Relaxed surfaces of LaCuPtSn2 (P4/nmm)

Miller indices refer to the conventional cell with roughly a = 4.5 Å, c = 10.5 Å. A slab's termination, or an adsorbate's site, needn't be the most stable one. Unless it was free, the lattice is the bulk crystal's, which may come from another functional.

A (101) slab (4 Cu, 4 La, 4 Pt and 8 Sn atoms), relaxed in RPBE with the first 10 atoms held:
20
Lattice="4.5858 0 0 0 11.9549 0 0 0 24.2037" pbc="T T F"
Pt 3.439 2.413 10.476
Sn 1.146 8.488 10.516
Sn 1.146 3.779 11.043
Cu 3.439 9.756 11.043
La 1.146 0.237 12.055
La 3.439 6.44 12.149
Sn 3.439 2.899 13.161
Cu 1.146 8.877 13.161
Pt 1.146 4.265 13.728
Sn 3.439 10.145 13.687
La 1.146 2.177 8.285
Sn 3.439 4.79 8.686
Sn 3.439 11.926 9.242
Cu 1.146 10.787 9.336
Pt 1.146 5.971 9.595
Pt 3.439 0.707 14.609
Cu 3.439 7.846 14.868
Sn 1.146 6.706 14.962
Sn 1.146 1.888 15.518
La 3.439 4.501 15.918

A (101) slab (4 Cu, 4 La, 4 Pt and 8 Sn atoms), relaxed in RPBE with the first 11 atoms held:
20
Lattice="4.5858 0 0 0 11.9549 0 0 0 24.2037" pbc="T T F"
La 1.146 2.177 7.035
Sn 3.439 4.79 7.436
Sn 3.439 11.926 7.992
Cu 1.146 10.787 8.086
Pt 1.146 5.971 8.345
Pt 3.439 2.413 9.226
Sn 1.146 8.488 9.266
Sn 1.146 3.779 9.793
Cu 3.439 9.756 9.793
La 1.146 0.237 10.805
La 3.439 6.44 10.899
Sn 3.439 2.793 11.857
Cu 1.146 8.621 12.094
Sn 3.439 10.072 12.408
Pt 1.146 4.11 12.542
Pt 3.439 0.614 13.344
Cu 3.439 7.746 13.606
Sn 1.146 6.543 13.811
Sn 1.146 1.743 14.278
La 3.439 4.311 14.684

A (101) slab with C added as an adsorbate (1 C, 8 Cu, 8 La, 8 Pt and 16 Sn atoms), relaxed in RPBE with the first 22 atoms held:
41
Lattice="9.1716 0 0 0 11.9549 0 0 0 24.2037" pbc="T T F"
La 1.146 2.177 7.035
La 5.732 2.177 7.035
Sn 3.439 4.79 7.436
Sn 8.025 4.79 7.436
Sn 3.439 11.926 7.992
Sn 8.025 11.926 7.992
Cu 1.146 10.787 8.086
Cu 5.732 10.787 8.086
Pt 1.146 5.971 8.345
Pt 5.732 5.971 8.345
Pt 3.439 2.413 9.226
Pt 8.025 2.413 9.226
Sn 1.146 8.488 9.266
Sn 5.732 8.488 9.266
Sn 1.146 3.779 9.793
Sn 5.732 3.779 9.793
Cu 3.439 9.756 9.793
Cu 8.025 9.756 9.793
La 1.146 0.237 10.805
La 5.732 0.237 10.805
La 3.439 6.44 10.899
La 8.025 6.44 10.899
Sn 3.416 2.839 11.877
Sn 8.048 2.839 11.877
Cu 5.732 8.72 11.988
Cu 1.146 8.667 12.065
Sn 3.439 10.076 12.415
Sn 8.025 10.076 12.415
Pt 5.732 4.118 12.526
Pt 1.146 4.198 12.497
Pt 3.345 0.624 13.315
Pt 8.12 0.624 13.315
Sn 5.732 6.641 13.656
Cu 3.423 7.789 13.651
Cu 8.042 7.789 13.651
Sn 1.146 6.587 13.781
Sn 5.732 1.535 14.211
Sn 1.146 1.864 14.26
C 5.732 3.672 14.739
La 3.503 4.402 14.832
La 7.961 4.402 14.832

A (101) slab with C added as an adsorbate (1 C, 8 Cu, 8 La, 8 Pt and 16 Sn atoms), relaxed in RPBE with the first 22 atoms held:
41
Lattice="9.1716 0 0 0 11.9549 0 0 0 24.2037" pbc="T T F"
La 1.146 2.177 7.035
La 5.732 2.177 7.035
Sn 3.439 4.79 7.436
Sn 8.025 4.79 7.436
Sn 3.439 11.926 7.992
Sn 8.025 11.926 7.992
Cu 1.146 10.787 8.086
Cu 5.732 10.787 8.086
Pt 1.146 5.971 8.345
Pt 5.732 5.971 8.345
Pt 3.439 2.413 9.226
Pt 8.025 2.413 9.226
Sn 1.146 8.488 9.266
Sn 5.732 8.488 9.266
Sn 1.146 3.779 9.793
Sn 5.732 3.779 9.793
Cu 3.439 9.756 9.793
Cu 8.025 9.756 9.793
La 1.146 0.237 10.805
La 5.732 0.237 10.805
La 3.439 6.44 10.899
La 8.025 6.44 10.899
Sn 8.025 2.765 11.847
Sn 3.439 2.851 11.854
Cu 1.181 8.659 12.046
Cu 5.698 8.659 12.046
Sn 8.025 10.046 12.406
Sn 3.439 10.282 12.368
Pt 1.096 4.087 12.533
Pt 5.783 4.087 12.533
Pt 8.025 0.571 13.305
Pt 3.439 0.75 13.411
Cu 3.439 8.087 13.513
Cu 8.025 7.79 13.692
Sn 1.173 6.512 13.776
Sn 5.705 6.512 13.776
C 3.439 6.224 13.868
Sn 1.086 1.705 14.288
Sn 5.793 1.705 14.288
La 8.025 4.238 14.709
La 3.439 4.119 14.841

A (101) slab with CH3 added as an adsorbate (1 C, 8 Cu, 3 H, 8 La, 8 Pt and 16 Sn atoms), relaxed in RPBE with the first 22 atoms held:
44
Lattice="9.1716 0 0 0 11.9549 0 0 0 24.2037" pbc="T T F"
La 1.146 2.177 7.035
La 5.732 2.177 7.035
Sn 3.439 4.79 7.436
Sn 8.025 4.79 7.436
Sn 3.439 11.926 7.992
Sn 8.025 11.926 7.992
Cu 1.146 10.787 8.086
Cu 5.732 10.787 8.086
Pt 1.146 5.971 8.345
Pt 5.732 5.971 8.345
Pt 3.439 2.413 9.226
Pt 8.025 2.413 9.226
Sn 1.146 8.488 9.266
Sn 5.732 8.488 9.266
Sn 1.146 3.779 9.793
Sn 5.732 3.779 9.793
Cu 3.439 9.756 9.793
Cu 8.025 9.756 9.793
La 1.146 0.237 10.805
La 5.732 0.237 10.805
La 3.439 6.44 10.899
La 8.025 6.44 10.899
Sn 3.459 2.814 11.883
Sn 8.007 2.818 11.884
Cu 1.136 8.698 11.958
Cu 5.729 8.527 12.217
Sn 3.436 10.029 12.424
Sn 8.017 10.039 12.424
Pt 1.149 4.091 12.533
Pt 5.731 4.138 12.506
Pt 3.529 0.588 13.308
Pt 7.925 0.597 13.314
Sn 1.145 6.626 13.59
Cu 7.943 7.715 13.649
Cu 3.517 7.71 13.657
Sn 5.73 6.393 13.967
Sn 1.146 1.579 14.147
Sn 5.724 1.872 14.288
La 3.122 4.302 14.871
La 8.33 4.301 14.885
C 1.049 4.548 16.796
H 0.463 5.452 17.075
H 0.56 3.68 17.292
H 1.976 4.682 17.397

A (101) slab with CH3 added as an adsorbate (1 C, 8 Cu, 3 H, 8 La, 8 Pt and 16 Sn atoms), relaxed in RPBE with the first 22 atoms held:
44
Lattice="9.1716 0 0 0 11.9549 0 0 0 24.2037" pbc="T T F"
La 1.146 2.177 7.035
La 5.732 2.177 7.035
Sn 3.439 4.79 7.436
Sn 8.025 4.79 7.436
Sn 3.439 11.926 7.992
Sn 8.025 11.926 7.992
Cu 1.146 10.787 8.086
Cu 5.732 10.787 8.086
Pt 1.146 5.971 8.345
Pt 5.732 5.971 8.345
Pt 3.439 2.413 9.226
Pt 8.025 2.413 9.226
Sn 1.146 8.488 9.266
Sn 5.732 8.488 9.266
Sn 1.146 3.779 9.793
Sn 5.732 3.779 9.793
Cu 3.439 9.756 9.793
Cu 8.025 9.756 9.793
La 1.146 0.237 10.805
La 5.732 0.237 10.805
La 3.439 6.44 10.899
La 8.025 6.44 10.899
Sn 8.024 2.76 11.856
Sn 3.441 2.852 11.89
Cu 1.166 8.602 12.062
Cu 5.708 8.591 12.085
Sn 8.023 10 12.409
Sn 3.435 10.079 12.406
Pt 1.106 4.094 12.532
Pt 5.775 4.102 12.527
Pt 8.002 0.549 13.294
Pt 3.433 0.629 13.31
Cu 3.435 7.762 13.597
Sn 1.152 6.519 13.749
Cu 8.009 7.705 13.66
Sn 5.707 6.506 13.783
Sn 1.115 1.701 14.217
Sn 5.738 1.726 14.229
La 8.025 4.301 14.71
La 3.411 4.281 14.992
C 3.222 4.438 17.468
H 2.188 4.661 17.8
H 3.861 5.251 17.866
H 3.527 3.503 17.977

A (101) slab (8 Cu, 8 La, 8 Pt and 16 Sn atoms), relaxed in RPBE with the first 22 atoms held:
40
Lattice="9.1716 0 0 0 11.9549 0 0 0 24.2037" pbc="T T F"
La 1.146 2.177 7.035
La 5.732 2.177 7.035
Sn 3.439 4.79 7.436
Sn 8.025 4.79 7.436
Sn 3.439 11.926 7.992
Sn 8.025 11.926 7.992
Cu 1.146 10.787 8.086
Cu 5.732 10.787 8.086
Pt 1.146 5.971 8.345
Pt 5.732 5.971 8.345
Pt 3.439 2.413 9.226
Pt 8.025 2.413 9.226
Sn 1.146 8.488 9.266
Sn 5.732 8.488 9.266
Sn 1.146 3.779 9.793
Sn 5.732 3.779 9.793
Cu 3.439 9.756 9.793
Cu 8.025 9.756 9.793
La 1.146 0.237 10.805
La 5.732 0.237 10.805
La 3.439 6.44 10.899
La 8.025 6.44 10.899
Sn 3.44 2.811 11.853
Sn 8.024 2.811 11.853
Cu 1.146 8.609 12.097
Cu 5.732 8.606 12.106
Sn 3.438 10.058 12.413
Sn 8.026 10.058 12.413
Pt 1.146 4.126 12.539
Pt 5.732 4.133 12.538
Pt 3.442 0.612 13.311
Pt 8.02 0.612 13.311
Cu 3.44 7.738 13.602
Cu 8.023 7.738 13.602
Sn 1.146 6.543 13.84
Sn 5.732 6.543 13.854
Sn 1.146 1.727 14.245
Sn 5.731 1.736 14.25
La 3.438 4.317 14.684
La 8.026 4.317 14.684
